Relaxed structures from a DFT study of an O vacancy near the interface of amorphous Al2O3 on amorphous InGaZn4O7

They can include metastable forms and reference structures, such as a clean host or a free molecule. Learned potentials proposed many of the starting structures, and made any amorphous part.

A periodic cell (Al52Ga11In11O154Zn44, charge +2), relaxed in HSE06:
272
Lattice="11 0 0 0 11 0 0 0 25.5228" pbc="T T T"
Al 3.639 1.344 0.021
Zn 3.597 4.377 0.037
Zn 0.569 1.334 0.148
O 5.537 3.881 0.155
O 8.578 7.764 0.179
Al 10.703 4.592 0.32
Zn 2.312 6.923 0.277
Zn 10.542 7.905 0.403
Zn 5.108 8.645 0.363
Ga 6.664 0.5 0.495
In 7.588 5.839 0.644
O 7.018 9.732 0.577
O 3.216 8.818 0.754
Zn 8.637 2.314 1.382
O 3.013 5.606 1.42
O 6.03 7.208 1.421
O 3.982 1.861 1.683
O 10.444 1.558 1.803
O 7.778 3.993 2.036
O 6.895 1.362 2.104
O 10.869 4.483 2.106
O 0.853 7.608 2.093
In 7.747 8.458 2.111
In 5.744 3.188 2.231
Zn 4.476 6.527 2.354
Zn 1.36 5.718 2.524
O 8.681 6.606 2.573
Zn 2.356 8.878 2.558
Zn 10.675 10.903 2.755
Ga 3.069 0.957 3.013
O 9.525 9.362 2.981
O 1.678 10.682 3.014
Zn 0.337 2.798 3.129
O 4.892 4.864 3.273
Zn 10.465 7.671 3.493
In 8.935 4.818 3.611
O 3.792 7.914 3.599
O 6.957 9.585 3.65
O 4.399 0.01 3.848
Zn 6.33 0.638 3.843
O 2.179 2.424 3.788
O 5.541 2.52 4.355
O 1.948 5.459 4.418
Zn 5.245 8.996 4.386
In 3.445 3.865 4.554
Ga 8.644 9.991 4.62
O 10.203 3.41 4.66
O 10.284 0.161 4.785
Zn 5.778 5.709 4.785
O 0.938 8.407 4.844
O 9.937 6.346 5.035
Zn 2.603 7.298 5.034
Zn 1.094 10.361 5.005
O 7.582 4.994 5.269
O 7.658 0.391 5.397
O 6.371 7.357 5.518
Zn 4.257 0.492 5.723
In 0.365 4.845 5.694
Zn 9.384 1.506 5.936
Ga 8.144 6.85 5.893
O 8.913 8.658 5.883
O 4.621 4.639 6.034
In 6.438 3.226 6.143
O 2.392 0.18 6.21
O 5.031 9.717 6.205
In 10.789 7.993 6.548
O 1.72 3.53 6.639
O 3.22 7.686 6.827
Zn 1.419 1.613 6.931
Zn 6.595 10.732 6.92
O 5.365 1.434 7.062
O 8.172 2.471 7.129
Zn 5.256 8.016 7.083
O 0.513 6.163 7.393
Zn 2.799 9.572 7.429
O 10.655 1.422 7.627
O 8.652 6.841 7.746
O 0.804 9.322 7.702
Zn 4.62 5.069 7.915
O 6.202 4.023 8.173
Zn 2.232 6.818 8.215
Zn 9.639 2.841 8.53
Ga 1.859 3.765 8.464
O 5.549 6.717 8.478
O 6.744 9.647 8.519
Zn 4.166 1.194 8.577
Zn 6.916 2.31 8.719
Zn 0.03 10.79 8.663
Zn 7.264 5.603 8.766
O 2.49 2.095 8.93
Zn 10.188 5.736 8.896
O 3.027 5.068 9.022
O 3.848 10.278 8.983
In 8.357 8.501 9.07
O 8.74 4.468 9.345
O 0.327 4.021 9.409
O 9.459 10.127 9.722
O 2.392 7.626 9.913
O 5.617 1.475 9.955
O 8.456 2.045 10.073
Zn 5.597 7.553 10.147
Zn 5.66 10.354 10.085
O 10.395 7.104 10.268
O 1.129 10.932 10.302
O 7.484 7.131 10.405
In 2.785 9.561 10.68
Ga 8.49 0.367 10.808
In 2.098 1.644 11.004
Ga 8.353 3.687 11.045
Zn 3.041 4.904 10.975
Ga 1.03 7.252 11.058
O 4.702 8.674 11.299
Ga 5.377 2.542 11.415
O 6.528 4.039 11.42
Zn 0.259 4.378 11.364
Zn 10.727 9.986 11.44
O 7.074 10.435 11.418
O 3.66 3.203 11.499
Zn 8.932 7.014 11.722
O 3.479 0.255 11.795
O 9.483 4.941 11.883
O 1.649 5.739 12.027
O 1.17 8.791 12.036
O 0.669 2.657 12.13
O 9.688 0.442 12.187
O 9.412 8.689 12.661
O 8.378 2.67 12.924
Zn 6.98 4.986 13.038
O 5.578 1.647 13.122
Ga 10.127 1.995 13.132
Zn 4.793 8.184 13.124
Zn 7.802 9.693 13.057
Al 4.086 0.537 13.393
O 8.102 6.324 13.692
Zn 0.028 8.599 13.713
Zn 9.805 5.369 13.825
O 3.1 7.533 13.883
Al 2.071 6.084 14.112
O 6.436 8.431 14.135
O 3.129 1.651 14.235
Ga 7.094 2.239 14.186
Zn 1.525 2.715 14.155
Zn 4.303 3.219 14.166
O 2.747 4.434 14.24
O 0.292 6.704 14.254
O 4.27 9.983 14.326
O 0.16 1.243 14.396
O 10.552 3.744 14.404
O 6.206 3.97 14.44
O 7.218 10.801 14.619
O 1.27 9.647 14.821
Al 2.867 8.923 14.979
Al 7.606 7.388 15.056
Al 5.835 9.857 15.317
Al 0.384 0.016 15.551
O 7.852 1.913 15.842
O 9.114 7.824 15.885
O 4.349 5.662 16.029
O 1.855 6.026 16.008
O 9.734 10.415 15.962
Al 8.175 0.208 16.05
Al 10.777 3.781 16.133
Al 5.917 4.786 16.12
Al 0.219 6.739 16.097
O 4.567 3.214 16.196
Al 2.974 4.417 16.187
O 6.769 6.416 16.212
O 1.506 3.255 16.271
O 5.35 0.172 16.59
O 10.148 5.432 16.6
O 3.22 8.441 16.605
O 6.482 8.943 16.7
O 0.927 0.551 17.046
O 7.427 4.202 17.019
Al 9.779 8.983 17.01
O 0.384 8.222 17.084
Al 4.855 1.786 17.184
O 9.867 2.91 17.283
Al 3.536 6.464 17.443
Al 1.633 1.999 17.559
Al 7.987 2.575 17.579
Al 8.622 5.362 17.597
O 7.768 0.033 17.773
Al 6.442 7.466 17.802
Al 1.968 8.668 17.865
O 3.296 1.53 17.976
O 3.074 4.721 17.958
Al 6.126 10.265 18.026
O 6.192 2.372 18.232
O 5.059 6.535 18.436
O 7.816 6.613 18.555
O 2.453 7.2 18.636
O 9.515 9.453 18.692
O 1.112 2.941 18.947
O 2.247 10.055 18.86
O 8.813 1.921 19.124
Al 10.229 3.085 19.142
O 9.205 4.593 19.141
O 5.959 8.815 19.061
O 5.129 0.161 19.345
Al 8.977 0.161 19.281
Al 3.361 0.349 19.291
Al 2.531 4.183 19.522
Al 5.768 3.115 19.758
O 3.969 3.11 20.124
O 6.48 4.709 20.073
O 1.154 5.298 20.076
Al 5.211 5.938 20.094
O 0.755 8.42 20.146
Al 10.029 8.521 20.085
Al 8.194 5.645 20.175
O 10.697 0.267 20.275
Al 2.045 6.96 20.342
Al 1.203 10.154 20.441
O 9.334 7.023 20.475
O 3.589 5.581 20.642
Al 5.051 8.649 20.578
O 7.776 10.803 20.57
O 2.466 0.431 20.811
Al 6.138 0.36 20.91
O 10.557 3.037 20.97
O 3.325 8.337 20.977
O 5.931 2.086 21.176
O 5.873 7.171 21.191
Al 0.589 4.377 21.436
Al 10.769 1.433 21.689
O 9.552 9.203 21.663
O 5.305 9.991 21.662
Al 4.277 2.637 21.867
O 8.39 5.566 22.034
O 2.204 3.772 22.05
O 1.85 6.638 22.139
Al 9.041 7.31 22.201
Al 8.428 10.49 22.24
O 0.967 10.084 22.368
O 9.253 1.132 22.53
Al 3.302 5.344 22.515
Al 2.369 0.326 22.597
Al 2.991 8.077 22.742
O 3.98 1.153 22.788
O 4.729 4.093 22.825
O 6.849 0.332 22.975
O 1.087 1.621 22.953
O 10.803 4.832 22.968
O 7.647 7.949 23.011
Al 5.99 7.23 23.086
O 4.226 6.84 23.163
Al 8.974 4.593 23.34
O 10.446 7.504 23.284
O 7.576 3.393 23.395
Al 10.632 9.32 23.374
Al 5.08 10.562 23.388
Al 7.909 1.672 23.535
O 3.274 9.85 23.486
Al 0.824 6.364 23.643
Al 1.663 3.275 23.773
O 8.978 9.956 23.905
Al 6.064 4.227 23.996
O 2.304 5.104 24.095
O 5.773 8.876 24.088
O 6.547 5.89 24.216
O 1.938 7.883 24.199
Al 7.718 8.894 24.556
O 3.025 2.735 24.762
Al 2.132 9.571 24.996
O 5.068 0.405 25.083
O 0.405 3.17 25.089
O 9.091 4.753 25.119
O 0.313 9.553 25.085
O 8.019 1.481 25.257
O 0.373 6.156 25.418
O 2.198 0.315 25.51

A periodic cell (Al52Ga11In11O154Zn44, charge +1, net moment 1 μB), relaxed in HSE06:
272
Lattice="11 0 0 0 11 0 0 0 25.5228" pbc="T T T"
Al 3.63 1.344 0.025
Zn 3.584 4.38 0.036
Zn 0.566 1.34 0.164
O 5.526 3.877 0.158
O 8.573 7.766 0.172
Al 10.699 4.591 0.319
Zn 2.283 6.942 0.307
Zn 10.534 7.907 0.411
Zn 5.101 8.639 0.36
Ga 6.654 0.499 0.493
O 7.012 9.731 0.57
In 7.586 5.835 0.65
O 3.208 8.826 0.758
Zn 8.629 2.304 1.396
O 3.009 5.609 1.42
O 6.022 7.206 1.415
O 3.974 1.86 1.685
O 10.441 1.558 1.812
O 7.779 3.985 2.045
O 6.884 1.357 2.103
O 10.877 4.483 2.101
O 0.861 7.608 2.095
In 7.747 8.456 2.108
In 5.738 3.193 2.248
Zn 4.474 6.524 2.367
Zn 1.365 5.713 2.546
O 8.665 6.594 2.554
Zn 2.368 8.885 2.581
Zn 10.687 10.903 2.773
Ga 3.067 0.961 3.026
O 9.531 9.357 2.97
O 1.679 10.682 3.03
Zn 0.336 2.804 3.139
O 4.889 4.872 3.295
Zn 10.486 7.684 3.522
In 8.933 4.826 3.626
O 3.798 7.911 3.614
O 6.957 9.571 3.651
O 4.398 0.013 3.848
Zn 6.318 0.633 3.848
O 2.181 2.437 3.786
O 5.553 2.528 4.354
O 1.953 5.465 4.433
Zn 5.274 8.95 4.439
In 3.44 3.866 4.588
Ga 8.644 9.991 4.614
O 10.21 3.416 4.666
O 10.28 0.156 4.788
Zn 5.764 5.719 4.827
O 0.941 8.4 4.862
O 9.947 6.335 5.029
Zn 2.618 7.306 5.069
Zn 1.081 10.356 5.053
O 7.58 5.009 5.277
O 7.663 0.397 5.382
O 6.355 7.363 5.577
Zn 4.249 0.482 5.726
In 0.374 4.842 5.718
O 8.922 8.643 5.848
Ga 8.136 6.854 5.914
Zn 9.399 1.502 5.958
O 4.624 4.634 6.057
O 2.391 0.191 6.218
In 6.443 3.215 6.162
O 5.037 9.726 6.214
In 10.777 7.98 6.576
O 1.751 3.55 6.662
O 3.248 7.694 6.853
Zn 6.602 10.765 6.916
O 5.364 1.44 7.041
Zn 1.463 1.627 7.002
O 8.183 2.464 7.142
Zn 5.317 8.093 7.22
O 0.528 6.165 7.408
Zn 2.799 9.572 7.443
O 10.671 1.428 7.632
O 0.797 9.353 7.665
O 8.671 6.86 7.755
Zn 4.646 5.099 7.936
O 6.221 4.03 8.169
Zn 2.264 6.811 8.234
Ga 1.91 3.793 8.499
O 6.729 9.604 8.463
Zn 4.21 1.186 8.59
Zn 9.672 2.844 8.564
O 5.56 6.722 8.559
Zn 0.033 10.793 8.673
Zn 6.962 2.351 8.77
Zn 7.282 5.604 8.796
O 2.523 2.097 8.912
Zn 10.207 5.727 8.93
O 3.852 10.281 8.977
O 3.065 5.091 9.066
In 8.325 8.494 9.126
O 0.354 4.01 9.414
O 8.756 4.466 9.364
O 9.462 10.126 9.713
O 5.658 1.445 9.947
O 2.399 7.656 9.914
O 8.496 2.053 10.094
Zn 5.666 10.255 10.081
O 10.424 7.12 10.265
O 1.149 10.944 10.3
O 7.506 7.094 10.442
Zn 5.55 7.303 10.374
In 2.808 9.577 10.701
Ga 8.508 0.372 10.818
In 2.132 1.663 10.996
Ga 8.381 3.704 11.111
Zn 3.286 5.044 11.071
Ga 1.056 7.252 11.068
O 4.726 8.722 11.294
Ga 5.391 2.518 11.4
O 6.547 4.001 11.388
Zn 0.349 4.383 11.376
Zn 10.74 9.974 11.43
O 7.11 10.39 11.38
O 3.682 3.209 11.489
Zn 8.972 6.971 11.74
O 3.504 0.281 11.803
O 9.568 4.95 11.862
O 1.697 5.75 12.04
O 1.177 8.797 12.044
O 0.704 2.648 12.142
O 9.718 0.427 12.185
O 9.406 8.668 12.655
O 8.433 2.668 12.885
Zn 6.531 5.312 12.85
Zn 7.77 9.633 13.038
O 5.616 1.665 13.13
Ga 10.162 1.977 13.12
Zn 4.784 7.952 13.065
Al 4.122 0.531 13.407
O 8.022 6.271 13.643
Zn 0.017 8.579 13.708
Zn 9.688 5.291 13.814
O 3.057 7.515 13.873
Ga 7.111 2.424 14.133
Zn 4.303 3.241 14.114
Al 2.021 6.066 14.057
O 6.379 8.357 14.131
Zn 1.548 2.691 14.155
O 2.731 4.427 14.235
O 0.239 6.672 14.228
O 3.168 1.65 14.253
O 4.251 9.972 14.326
O 0.187 1.229 14.393
O 10.537 3.723 14.4
O 6.184 4.082 14.357
O 7.217 10.678 14.617
O 1.257 9.624 14.83
Al 7.59 7.341 15.014
Al 2.867 8.911 14.953
Al 5.808 9.799 15.29
Al 0.38 0.001 15.549
O 7.809 1.905 15.774
O 9.084 7.82 15.855
Al 8.148 0.199 15.993
O 4.342 5.685 16.017
O 1.821 6.012 15.982
O 9.725 10.42 15.956
Al 10.765 3.775 16.121
Al 5.9 4.788 16.081
Al 0.185 6.722 16.062
O 4.591 3.235 16.164
Al 2.958 4.438 16.157
O 6.8 6.393 16.234
O 1.498 3.255 16.261
O 5.335 0.162 16.569
O 10.113 5.42 16.587
O 3.198 8.414 16.591
O 6.419 8.918 16.708
O 0.922 0.544 17.045
O 7.405 4.17 16.986
Al 9.752 8.975 16.982
Al 4.847 1.785 17.134
O 0.351 8.2 17.07
O 9.851 2.88 17.256
Al 3.525 6.484 17.424
Al 1.626 1.999 17.539
Al 7.968 2.545 17.541
Al 8.57 5.362 17.561
O 7.753 0.038 17.733
Al 6.432 7.464 17.805
Al 1.939 8.655 17.839
O 3.068 4.728 17.936
O 3.292 1.534 17.95
Al 6.106 10.258 17.997
O 6.175 2.351 18.212
O 5.038 6.553 18.439
O 7.796 6.603 18.564
O 2.433 7.197 18.628
O 9.49 9.442 18.672
O 2.23 10.042 18.838
O 1.099 2.943 18.927
O 8.794 1.913 19.104
Al 10.207 3.078 19.114
O 9.183 4.583 19.108
O 5.981 8.822 19.075
O 5.106 0.145 19.329
Al 8.956 0.153 19.251
Al 3.344 0.341 19.258
Al 2.517 4.185 19.494
Al 5.75 3.106 19.73
O 3.953 3.113 20.107
O 6.463 4.699 20.058
O 1.147 5.294 20.071
Al 5.201 5.935 20.087
O 0.74 8.416 20.14
Al 10.013 8.514 20.067
Al 8.19 5.634 20.158
O 10.683 0.259 20.259
Al 2.037 6.959 20.334
Al 1.19 10.149 20.421
O 9.336 7.009 20.466
O 3.58 5.581 20.638
Al 5.05 8.646 20.572
O 7.764 10.809 20.555
O 2.455 0.424 20.788
Al 6.118 0.353 20.878
O 10.545 3.031 20.948
O 3.322 8.335 20.972
O 5.913 2.077 21.153
O 5.865 7.163 21.19
Al 0.581 4.365 21.424
O 9.531 9.195 21.646
Al 10.757 1.429 21.67
O 5.302 9.99 21.657
Al 4.265 2.637 21.849
O 2.197 3.766 22.044
O 8.381 5.556 22.023
O 1.844 6.639 22.134
Al 9.034 7.303 22.189
Al 8.417 10.492 22.225
O 0.956 10.081 22.354
O 9.245 1.131 22.521
Al 3.293 5.339 22.507
Al 2.359 0.323 22.577
Al 2.986 8.072 22.739
O 3.967 1.152 22.77
O 4.722 4.085 22.819
O 1.078 1.618 22.934
O 6.845 0.33 22.978
O 10.795 4.824 22.958
O 7.642 7.936 23.01
Al 5.984 7.221 23.082
O 4.22 6.832 23.16
Al 8.964 4.59 23.335
O 10.442 7.5 23.269
O 7.568 3.386 23.396
Al 10.624 9.315 23.363
Al 5.074 10.566 23.38
Al 7.907 1.666 23.537
O 3.264 9.851 23.479
Al 0.822 6.361 23.64
Al 1.655 3.27 23.765
O 8.97 9.952 23.89
Al 6.053 4.22 23.997
O 2.292 5.098 24.087
O 5.765 8.873 24.082
O 6.542 5.882 24.215
O 1.94 7.877 24.201
Al 7.711 8.892 24.549
O 3.016 2.733 24.76
Al 2.126 9.572 24.993
O 5.059 0.409 25.075
O 0.396 3.167 25.083
O 9.086 4.752 25.115
O 0.306 9.546 25.073
O 8.019 1.476 25.26
O 0.362 6.158 25.412
O 2.187 0.315 25.51

A periodic cell (Al52Ga11In11O154Zn44), relaxed in HSE06:
272
Lattice="11 0 0 0 11 0 0 0 25.5228" pbc="T T T"
Al 3.621 1.345 0.038
Zn 3.571 4.39 0.036
Zn 0.563 1.343 0.199
O 5.519 3.881 0.164
O 8.568 7.765 0.168
Al 10.695 4.589 0.326
Zn 2.246 6.975 0.358
Zn 10.524 7.909 0.42
Zn 5.093 8.633 0.361
Ga 6.647 0.499 0.495
O 7.006 9.73 0.566
In 7.582 5.829 0.66
O 3.204 8.839 0.768
Zn 8.627 2.289 1.42
O 3.004 5.615 1.423
O 6.017 7.203 1.413
O 3.965 1.858 1.696
O 10.442 1.552 1.838
O 6.875 1.356 2.104
O 7.781 3.977 2.06
O 10.88 4.482 2.108
O 0.873 7.605 2.094
In 7.751 8.456 2.107
In 5.729 3.196 2.265
Zn 4.471 6.525 2.378
O 8.659 6.588 2.546
Zn 1.37 5.706 2.571
Zn 2.374 8.904 2.616
Zn 10.736 10.899 2.827
O 9.538 9.364 2.959
O 1.692 10.686 3.045
Ga 3.063 0.961 3.055
Zn 0.344 2.804 3.156
O 4.885 4.879 3.312
Zn 10.5 7.701 3.543
In 8.943 4.83 3.639
O 3.804 7.912 3.626
O 6.956 9.562 3.649
O 2.189 2.453 3.797
O 4.411 0.017 3.853
Zn 6.317 0.634 3.854
O 5.558 2.54 4.364
O 1.963 5.465 4.448
Zn 5.288 8.933 4.474
In 3.446 3.866 4.63
Ga 8.641 9.994 4.603
O 10.219 3.408 4.684
O 10.277 0.15 4.809
Zn 5.756 5.726 4.85
O 0.93 8.377 4.87
O 9.965 6.308 5.027
Zn 2.618 7.316 5.088
O 7.583 5.023 5.281
Zn 1.008 10.316 5.268
O 7.668 0.405 5.368
O 6.341 7.365 5.613
Zn 4.271 0.487 5.732
In 0.392 4.834 5.743
O 8.928 8.618 5.793
Ga 8.124 6.857 5.927
Zn 9.421 1.523 5.961
O 4.64 4.637 6.088
O 2.425 0.241 6.231
In 6.455 3.219 6.182
O 5.058 9.737 6.228
In 10.748 7.937 6.602
O 1.803 3.592 6.698
O 3.257 7.721 6.861
Zn 6.624 10.789 6.921
O 5.387 1.454 7.039
Zn 1.522 1.67 7.055
O 8.198 2.462 7.148
Zn 5.354 8.138 7.301
O 0.554 6.165 7.429
O 0.753 9.493 7.459
Zn 2.813 9.588 7.455
O 10.707 1.469 7.625
O 8.716 6.898 7.753
Zn 4.684 5.122 7.973
O 6.26 4.049 8.181
Zn 2.331 6.785 8.242
O 6.752 9.595 8.439
Zn 4.254 1.182 8.603
Zn 9.708 2.861 8.573
Ga 1.977 3.84 8.552
O 5.574 6.745 8.62
Zn 0.053 10.821 8.666
Zn 6.999 2.377 8.803
Zn 7.305 5.63 8.838
O 2.576 2.129 8.926
Zn 10.245 5.725 8.971
O 3.861 10.294 8.964
O 3.122 5.131 9.13
In 8.322 8.499 9.184
O 0.399 4.02 9.437
O 8.786 4.473 9.361
O 9.5 10.129 9.701
O 2.314 7.769 9.84
O 5.7 1.424 9.947
O 8.548 2.055 10.097
Zn 5.683 10.169 10.089
O 10.433 7.136 10.282
O 1.181 10.967 10.282
Zn 5.511 7.094 10.543
O 7.521 7.075 10.457
In 2.85 9.599 10.723
Ga 8.545 0.374 10.817
In 2.166 1.694 11
Ga 8.421 3.706 11.128
Ga 1.08 7.267 11.067
Zn 3.576 5.178 11.242
O 4.747 8.742 11.264
O 7.167 10.353 11.344
Ga 5.419 2.493 11.399
O 6.597 3.946 11.375
Zn 0.439 4.406 11.402
Zn 10.779 9.983 11.419
O 3.729 3.233 11.529
O 3.517 0.313 11.814
Zn 8.978 6.946 11.763
O 9.629 4.938 11.853
O 1.756 5.783 12.04
O 1.194 8.81 12.057
O 9.76 0.43 12.177
O 0.737 2.654 12.161
Zn 6.302 5.408 12.713
O 9.403 8.657 12.66
O 8.465 2.665 12.891
Zn 4.79 7.722 12.974
Zn 7.742 9.589 13.023
O 5.646 1.647 13.133
Ga 10.186 1.977 13.12
Al 4.138 0.54 13.421
O 7.967 6.228 13.592
Zn 0.014 8.578 13.703
Zn 9.625 5.257 13.804
O 3.052 7.516 13.868
Al 2.008 6.075 14.031
Ga 7.111 2.476 14.11
Zn 4.299 3.272 14.051
O 6.335 8.322 14.11
Zn 1.562 2.688 14.159
O 2.719 4.437 14.235
O 0.228 6.667 14.224
O 3.191 1.672 14.264
O 6.163 4.117 14.304
O 4.232 9.996 14.341
O 0.197 1.236 14.408
O 10.536 3.731 14.401
O 7.213 10.626 14.612
O 1.252 9.62 14.838
Al 2.874 8.915 14.931
Al 7.569 7.306 14.962
Al 5.789 9.763 15.257
Al 0.375 10.996 15.554
O 7.79 1.897 15.752
O 9.041 7.826 15.832
Al 8.127 0.189 15.972
Al 5.89 4.786 16.04
O 4.342 5.697 16.009
O 1.821 6.016 15.986
Al 0.186 6.714 16.049
O 9.716 10.425 15.955
O 4.594 3.249 16.145
Al 10.762 3.784 16.116
Al 2.963 4.443 16.143
O 6.813 6.38 16.23
O 1.495 3.262 16.259
O 5.33 0.168 16.556
O 10.1 5.426 16.584
O 3.181 8.407 16.581
O 6.357 8.904 16.703
O 7.395 4.159 16.957
Al 9.726 8.966 16.961
O 0.915 0.545 17.051
Al 4.841 1.79 17.104
O 0.326 8.193 17.062
O 9.846 2.879 17.242
Al 3.506 6.497 17.404
Al 1.619 2.005 17.529
Al 7.96 2.54 17.515
Al 8.539 5.371 17.532
O 7.738 0.02 17.717
Al 6.416 7.462 17.793
Al 1.92 8.652 17.82
O 3.288 1.539 17.937
O 3.066 4.731 17.927
Al 6.083 10.25 17.974
O 6.166 2.346 18.2
O 5.016 6.568 18.435
O 7.776 6.6 18.562
O 2.414 7.199 18.621
O 9.479 9.434 18.661
O 2.215 10.035 18.83
O 1.09 2.946 18.919
O 8.786 1.903 19.082
Al 10.193 3.078 19.097
O 9.161 4.578 19.087
O 5.988 8.826 19.078
Al 8.938 0.143 19.23
Al 3.328 0.339 19.24
O 5.088 0.135 19.319
Al 2.509 4.188 19.481
Al 5.737 3.103 19.714
O 6.449 4.697 20.048
O 3.942 3.114 20.1
O 1.14 5.293 20.071
Al 8.18 5.63 20.144
Al 5.19 5.937 20.075
O 0.728 8.413 20.145
Al 10.002 8.511 20.058
O 10.673 0.254 20.254
Al 2.03 6.96 20.33
Al 1.179 10.146 20.414
O 9.327 7.004 20.458
O 3.572 5.581 20.634
Al 5.049 8.645 20.567
O 7.757 10.814 20.551
O 2.447 0.419 20.778
Al 6.105 0.349 20.853
O 10.532 3.029 20.935
O 3.32 8.334 20.972
O 5.902 2.071 21.137
O 5.859 7.159 21.187
Al 0.574 4.357 21.421
O 9.518 9.191 21.639
Al 10.748 1.428 21.66
O 5.303 9.99 21.655
Al 4.258 2.635 21.84
O 2.192 3.761 22.04
O 8.377 5.548 22.015
O 1.841 6.64 22.134
Al 9.03 7.298 22.182
Al 8.409 10.493 22.219
O 0.948 10.08 22.35
O 9.24 1.131 22.52
Al 3.287 5.334 22.503
Al 2.351 0.322 22.57
Al 2.985 8.066 22.741
O 3.96 1.15 22.76
O 4.717 4.079 22.816
O 1.071 1.62 22.921
O 6.842 0.328 22.988
O 10.789 4.815 22.956
O 7.638 7.928 23.009
Al 5.98 7.214 23.079
O 4.218 6.824 23.156
Al 8.957 4.59 23.337
O 10.442 7.494 23.26
O 7.561 3.381 23.4
Al 10.618 9.309 23.359
Al 5.071 10.569 23.377
Al 7.906 1.661 23.546
O 3.259 9.849 23.476
Al 0.825 6.358 23.645
Al 1.649 3.265 23.765
O 8.966 9.947 23.884
Al 6.045 4.215 24.002
O 2.282 5.089 24.081
O 5.759 8.869 24.08
O 6.541 5.876 24.212
O 1.946 7.868 24.21
Al 7.704 8.89 24.546
O 3.014 2.733 24.763
Al 2.123 9.572 24.994
O 5.051 0.414 25.074
O 0.393 3.163 25.089
O 9.082 4.75 25.117
O 0.303 9.535 25.068
O 8.021 1.474 25.269
O 0.352 6.157 25.413
O 2.177 0.319 25.499
